Relaxed surfaces of Rb3BO3 (P21/c)

Miller indices refer to the conventional cell with roughly a = 8.9 Å, b = 5.5 Å, c = 11.4 Å, beta = 102.0°. A slab's termination, or an adsorbate's site, needn't be the most stable one. Unless it was free, the lattice is the bulk crystal's, which may come from another functional.

A (10-2) slab (12 B, 36 O and 36 Rb atoms), relaxed in r2SCAN with the first 28 atoms held:
84
Lattice="5.5371 0 0 0 18.7594 0 0 0 29.3349" pbc="T T F"
Rb 4.006 3.866 13.039
Rb 4.299 13.245 13.039
Rb 0.709 6.161 13.196
Rb 2.059 15.541 13.196
O 3.521 6.772 13.382
O 4.785 16.152 13.382
Rb 0.176 0.027 13.557
Rb 2.592 9.407 13.557
O 2.951 1.365 13.796
O 5.354 10.744 13.796
O 1.206 3.043 13.987
O 1.563 12.423 13.987
B 2.059 2.112 14.573
B 0.71 11.491 14.573
B 3.478 6.573 14.762
B 4.827 15.953 14.762
O 4.331 5.642 15.348
O 3.974 15.021 15.348
O 2.586 7.32 15.539
O 0.183 16.7 15.539
Rb 5.361 8.657 15.778
Rb 2.945 18.037 15.778
O 2.016 1.913 15.953
O 0.752 11.293 15.953
Rb 4.828 2.524 16.138
Rb 3.478 11.904 16.138
Rb 1.531 4.819 16.296
Rb 1.238 14.199 16.296
Rb 4.442 1.571 7.879
Rb 3.864 10.951 7.879
Rb 1.96 3.823 8.231
O 4.702 4.493 8.245
Rb 0.808 13.202 8.231
O 3.604 13.873 8.245
Rb 5.438 7.252 8.317
Rb 2.868 16.631 8.317
O 1.57 0.831 8.865
O 2.989 8.554 8.853
O 1.199 10.211 8.865
O 5.316 17.934 8.853
B 2.001 9.276 9.523
B 0.768 18.655 9.523
B 4.796 4.308 9.621
B 3.509 13.688 9.621
O 4.006 3.337 10.242
O 4.3 12.717 10.242
O 0.16 5.085 10.364
O 2.608 14.465 10.364
Rb 2.878 6.455 10.678
Rb 5.428 15.834 10.678
O 1.855 9.079 10.9
O 0.913 18.459 10.9
Rb 3.565 0.37 11.022
Rb 4.741 9.75 11.022
Rb 1.241 2.582 11.256
Rb 1.528 11.962 11.256
Rb 4.296 6.103 18.079
Rb 4.01 15.482 18.079
Rb 1.972 8.315 18.313
Rb 0.797 17.695 18.313
O 4.624 8.985 18.435
O 3.682 18.365 18.435
Rb 2.659 2.23 18.657
Rb 0.11 11.61 18.657
O 5.377 3.6 18.971
O 2.929 12.979 18.971
O 1.531 5.348 19.093
O 1.237 14.727 19.093
B 0.741 4.377 19.714
B 2.028 13.756 19.714
B 4.769 8.789 19.812
B 3.537 18.168 19.812
O 2.548 0.131 20.481
O 3.967 7.854 20.47
O 0.221 9.511 20.481
O 4.338 17.233 20.47
Rb 0.099 1.433 21.018
Rb 2.67 10.813 21.018
O 0.835 4.192 21.09
Rb 3.577 4.862 21.104
O 1.934 13.572 21.09
Rb 4.729 14.242 21.104
Rb 1.095 7.114 21.456
Rb 1.673 16.494 21.456

A (011) slab (12 B, 36 O and 36 Rb atoms), relaxed in r2SCAN with the first 36 atoms held:
84
Lattice="8.8237 0 0 -2.322 12.1535 0 0 0 31.8108" pbc="T T F"
Rb 2.334 0.187 12.74
Rb 8.274 2.127 12.81
Rb 5.329 6.536 12.879
O -0.492 7.788 12.962
O 6.994 4.365 13.92
Rb 1.173 5.617 14.003
Rb -1.772 10.027 14.072
Rb 4.168 11.966 14.142
O 4.571 8.813 14.636
B 5.895 3.925 14.652
Rb 1.723 9.18 14.831
O 5.732 2.57 14.961
O 0.669 0.613 15.109
Rb 2.884 2.943 15.145
O 4.937 4.846 15.076
O 0.404 11.548 15.396
Rb 7.113 6.808 15.535
B 1.768 0.276 15.895
B 4.734 9.355 15.916
Rb 8.212 2.822 16.276
O 3.776 10.237 16.415
O 1.565 4.785 16.735
Rb 3.617 6.688 16.666
O 5.833 9.018 16.702
O 0.769 7.061 16.849
Rb 4.778 0.451 16.98
O 1.93 0.818 17.175
B 0.607 5.706 17.159
Rb 0.012 9.818 17.669
Rb 5.952 11.757 17.739
Rb 5.329 4.013 17.808
O -0.492 5.266 17.891
O 6.994 1.843 18.849
Rb 1.173 3.095 18.932
Rb 7.051 7.504 19.001
Rb 4.168 9.444 19.071
Rb 4.931 8.908 8.115
Rb 7.434 4.255 8.445
O 6.702 6.812 8.806
Rb 0.441 0.752 9.177
B 5.732 6.445 9.729
O 4.768 11.095 9.723
Rb 1.953 11.786 9.902
O 0.674 3.257 10.11
O 5.639 5.141 10.216
Rb 2.772 5.559 10.25
O 4.856 7.411 10.224
O 2.587 1.793 10.426
Rb -1.673 9.198 10.624
B 1.758 2.816 10.887
B 4.923 11.754 10.955
Rb -0.614 5.434 11.421
O 6.223 0.395 11.463
O 6.102 11.602 11.673
Rb 4.872 2.91 11.796
Rb 3.55 9.217 11.798
O 1.604 7.346 11.9
O 0.751 9.619 11.969
O 1.983 3.386 12.143
B 0.623 8.256 12.258
B 5.879 1.375 19.553
O 4.518 6.245 19.668
O 5.751 0.011 19.842
O 4.898 2.285 19.91
Rb 2.951 0.414 20.013
Rb 1.63 6.72 20.015
O -1.923 10.183 20.138
O 0.279 9.235 20.348
Rb 7.116 4.197 20.389
B 4.744 6.815 20.924
B -0.743 10.031 20.856
Rb 8.175 0.433 21.187
O 3.915 7.837 21.385
O 1.646 2.22 21.587
Rb 3.73 4.072 21.561
O 0.862 4.49 21.595
O 5.828 6.374 21.7
Rb 2.226 9.998 21.909
B 0.77 3.186 22.082
O -0.589 10.69 22.088
Rb 6.061 8.878 22.634
O -0.2 2.819 23.005
Rb -0.932 5.376 23.366
Rb 1.571 0.723 23.696

A (100) slab (8 B, 24 O and 24 Rb atoms), relaxed in r2SCAN:
56
Lattice="5.5371 0 0 0 11.0652 0 0 0 31.593" pbc="T T F"
Rb 5.239 2.626 8.006
Rb 3.067 8.159 8.006
O 4.936 5.161 8.77
O 3.369 10.693 8.77
O 2.454 1.871 8.985
Rb 2.134 4.871 9.046
O 0.314 7.403 8.985
Rb 0.635 10.403 9.046
B 3.367 0.886 9.364
B 4.939 6.418 9.364
O 4.323 1.165 10.355
O 3.983 6.698 10.355
Rb 4.25 3.868 11.303
Rb 4.056 9.4 11.303
Rb 1.481 1.641 11.612
Rb 1.288 7.174 11.612
O 1.583 4.354 12.465
O 1.185 9.886 12.465
B 0.695 4.554 13.515
B 2.074 10.087 13.515
Rb 4.864 0.633 13.818
Rb 3.442 6.165 13.818
O 5.333 3.552 13.902
O 2.972 9.085 13.902
O 2.056 0.231 14.211
O 0.712 5.763 14.211
Rb 2.593 2.813 14.99
Rb 0.176 8.346 14.99
Rb 5.361 4.571 16.603
Rb 2.945 10.104 16.603
O 3.481 1.621 17.382
O 4.825 7.154 17.382
O 2.565 3.832 17.691
O 0.204 9.365 17.691
Rb 0.673 1.219 17.775
Rb 2.095 6.752 17.775
B 3.464 2.83 18.078
B 4.842 8.363 18.078
O 4.352 3.031 19.128
O 3.954 8.563 19.128
Rb 4.056 0.211 19.981
Rb 4.249 5.743 19.981
Rb 1.482 3.517 20.29
Rb 1.287 9.049 20.29
O 1.214 0.686 21.238
O 1.554 6.219 21.238
B 2.17 0.966 22.229
B 0.598 6.499 22.229
Rb 4.902 2.514 22.547
Rb 3.403 8.046 22.547
O 5.223 5.514 22.608
O 3.083 11.046 22.608
O 2.168 2.224 22.823
O 0.601 7.756 22.823
Rb 2.47 4.758 23.587
Rb 0.298 10.291 23.587

A (011) slab (12 B, 36 O and 36 Rb atoms), relaxed in r2SCAN with the first 28 atoms held:
84
Lattice="8.8237 0 0 -2.322 12.1535 0 0 0 29.7298" pbc="T T F"
O 6.994 4.365 12.879
Rb 1.173 5.617 12.962
Rb -1.772 10.027 13.032
Rb 4.168 11.966 13.101
B 5.895 3.925 13.612
O 4.571 8.813 13.595
Rb 1.723 9.18 13.791
O 5.732 2.57 13.921
O 4.937 4.846 14.035
O 0.669 0.613 14.069
Rb 2.884 2.943 14.105
O 0.404 11.548 14.355
Rb 7.113 6.808 14.495
B 1.768 0.276 14.854
B 4.734 9.355 14.876
Rb 8.212 2.822 15.235
O 3.776 10.237 15.375
Rb 3.617 6.688 15.625
O 1.565 4.785 15.695
O 5.833 9.018 15.661
O 0.769 7.061 15.809
Rb 4.778 0.451 15.939
O 1.93 0.818 16.134
B 0.607 5.706 16.118
Rb 0.012 9.818 16.628
Rb 5.952 11.757 16.698
Rb 5.329 4.013 16.768
O -0.492 5.266 16.851
Rb 7.388 4.185 7.501
Rb 0.496 7.986 8.127
O 6.996 6.791 8.212
Rb 4.238 0.139 8.305
Rb 0.297 0.763 8.27
O 4.453 11.597 8.604
B 5.782 6.442 8.819
O 0.587 3.289 9.157
O 5.568 5.1 9.173
Rb 2.843 5.458 9.169
O 4.837 7.387 9.175
Rb 6.458 9.517 9.233
O 2.533 1.88 9.406
B 1.702 2.877 9.9
B 4.456 11.926 9.956
Rb -0.763 5.331 10.529
Rb 3.254 9.278 10.458
O 0.28 9.476 10.508
O 5.587 0.168 10.578
O 1.327 7.311 10.59
O 5.629 11.791 10.691
Rb 4.831 2.914 10.868
O 1.967 3.458 11.142
B 0.36 8.201 11.083
Rb 2.679 0.025 11.562
Rb 8.41 2.107 11.886
Rb 5.182 6.609 11.9
O -0.473 7.792 12.106
O 6.975 1.838 17.624
Rb 1.319 3.022 17.83
Rb 6.915 7.523 17.844
Rb 3.822 9.605 18.168
B 6.142 1.43 18.646
O 4.535 6.173 18.587
Rb 1.671 6.717 18.862
O -1.45 9.993 19.039
O 5.175 2.32 19.139
O 6.221 0.155 19.221
Rb 7.265 4.3 19.201
O 0.915 9.463 19.152
Rb 3.247 0.353 19.272
B 4.799 6.754 19.83
B -0.276 9.858 19.774
O 3.969 7.75 20.324
Rb 0.043 0.114 20.497
O 1.664 2.243 20.555
Rb 3.659 4.173 20.56
O 0.934 4.531 20.557
O 5.915 6.342 20.573
B 0.72 3.189 20.911
O -0.274 10.188 21.126
Rb 2.264 9.492 21.425
O -0.494 2.84 21.518
Rb 6.205 8.868 21.46
Rb 6.006 1.645 21.602
Rb -0.886 5.446 22.229

A (001) slab (4 B, 12 O and 12 Rb atoms), relaxed in r2SCAN with the first 10 atoms held:
28
Lattice="5.5371 0 0 0 8.8237 0 0 0 26.1678" pbc="T T F"
O 1.206 0.669 11.685
B 2.059 1.768 11.743
Rb 4.006 8.274 11.985
Rb 2.945 4.778 12.393
O 2.951 1.93 12.808
O 0.183 5.732 13.359
Rb 0.176 2.884 13.775
Rb 1.238 8.212 14.183
B 4.827 5.895 14.425
O 3.974 6.994 14.483
O 2.58 6.965 8.221
Rb 1.535 0.453 8.496
Rb 2.583 4.404 8.458
B 3.596 7.154 9.133
O 4.31 8.347 9.231
O 3.809 6.124 10.083
Rb 4.789 2.134 10.323
Rb 0.846 6.709 10.568
O 2.016 2.716 10.703
O 4.785 4.947 15.465
Rb 3.614 0.954 15.6
Rb 2.021 5.528 15.845
O 1.041 1.539 16.085
O 1.541 8.14 16.937
B 0.827 0.509 17.035
Rb 5.351 3.259 17.71
Rb 4.303 7.21 17.672
O 5.349 0.698 17.947

A (10-2) slab (16 B, 48 O and 48 Rb atoms), relaxed in r2SCAN with the first 40 atoms held:
112
Lattice="5.5371 0 0 0 18.7594 0 0 0 34.4237" pbc="T T F"
O 2.951 1.365 13.796
O 5.354 10.744 13.796
O 1.206 3.043 13.987
O 1.563 12.423 13.987
B 2.059 2.112 14.573
B 0.71 11.491 14.573
B 3.478 6.573 14.762
B 4.827 15.953 14.762
O 4.331 5.642 15.348
O 3.974 15.021 15.348
O 2.586 7.32 15.539
O 0.183 16.7 15.539
Rb 5.361 8.657 15.778
Rb 2.945 18.037 15.778
O 2.016 1.913 15.953
O 0.752 11.293 15.953
Rb 4.828 2.524 16.138
Rb 3.478 11.904 16.138
Rb 1.531 4.819 16.296
Rb 1.238 14.199 16.296
Rb 4.299 6.037 18.128
Rb 4.006 15.417 18.128
Rb 2.059 8.332 18.285
Rb 0.709 17.712 18.285
O 4.785 8.943 18.471
O 3.521 18.323 18.471
Rb 2.592 2.199 18.645
Rb 0.176 11.578 18.645
O 5.354 3.536 18.885
O 2.951 12.915 18.885
O 1.563 5.214 19.075
O 1.206 14.594 19.075
B 0.71 4.283 19.662
B 2.059 13.663 19.662
B 4.827 8.744 19.85
B 3.478 18.124 19.85
O 3.974 7.813 20.437
O 4.331 17.193 20.437
O 2.586 0.112 20.628
O 0.183 9.492 20.628
Rb 4.458 1.561 7.878
Rb 3.848 10.941 7.878
Rb 1.966 3.802 8.232
O 4.707 4.487 8.24
Rb 0.803 13.182 8.232
O 3.599 13.866 8.24
Rb 5.437 7.246 8.332
Rb 2.869 16.626 8.332
O 1.572 0.822 8.877
O 2.993 8.551 8.873
O 1.197 10.202 8.877
O 5.313 17.931 8.873
B 1.993 9.263 9.537
B 0.776 18.642 9.537
B 4.802 4.3 9.615
B 3.504 13.679 9.615
O 4.012 3.326 10.235
O 4.294 12.705 10.235
O 0.164 5.075 10.361
O 2.605 14.455 10.361
Rb 2.875 6.438 10.675
Rb 5.431 15.818 10.675
O 1.831 9.052 10.91
O 0.938 18.432 10.91
Rb 3.579 0.378 11.029
Rb 4.726 9.757 11.029
Rb 1.239 2.572 11.265
Rb 1.53 11.952 11.265
Rb 4.013 3.865 13.026
Rb 4.292 13.244 13.026
Rb 0.69 6.198 13.176
Rb 2.078 15.578 13.176
O 3.511 6.761 13.38
O 4.795 16.141 13.38
Rb 0.203 0.002 13.562
Rb 2.565 9.382 13.562
Rb 5.334 1.474 20.861
Rb 2.972 10.854 20.861
O 0.742 4.095 21.044
O 2.026 13.474 21.044
Rb 3.459 4.658 21.247
Rb 4.847 14.038 21.247
Rb 1.245 6.991 21.398
Rb 1.524 16.371 21.398
Rb 4.007 8.284 23.158
Rb 4.298 17.664 23.158
Rb 1.958 1.099 23.394
Rb 0.811 10.479 23.394
O 4.599 1.804 23.514
O 3.706 11.183 23.514
Rb 0.106 4.418 23.748
Rb 2.662 13.798 23.748
O 2.932 5.781 24.062
O 5.373 15.16 24.062
O 1.243 7.53 24.188
O 1.525 16.91 24.188
B 2.033 6.556 24.809
B 0.736 15.936 24.809
B 4.761 1.593 24.887
B 3.544 10.973 24.887
O 3.965 0.654 25.546
O 4.34 10.034 25.546
O 0.224 2.305 25.551
O 2.544 11.684 25.551
Rb 2.668 3.61 26.091
Rb 0.1 12.989 26.091
O 1.938 6.37 26.183
Rb 4.734 7.054 26.192
O 0.83 15.749 26.183
Rb 3.571 16.433 26.192
Rb 1.689 9.295 26.545
Rb 1.079 18.675 26.545
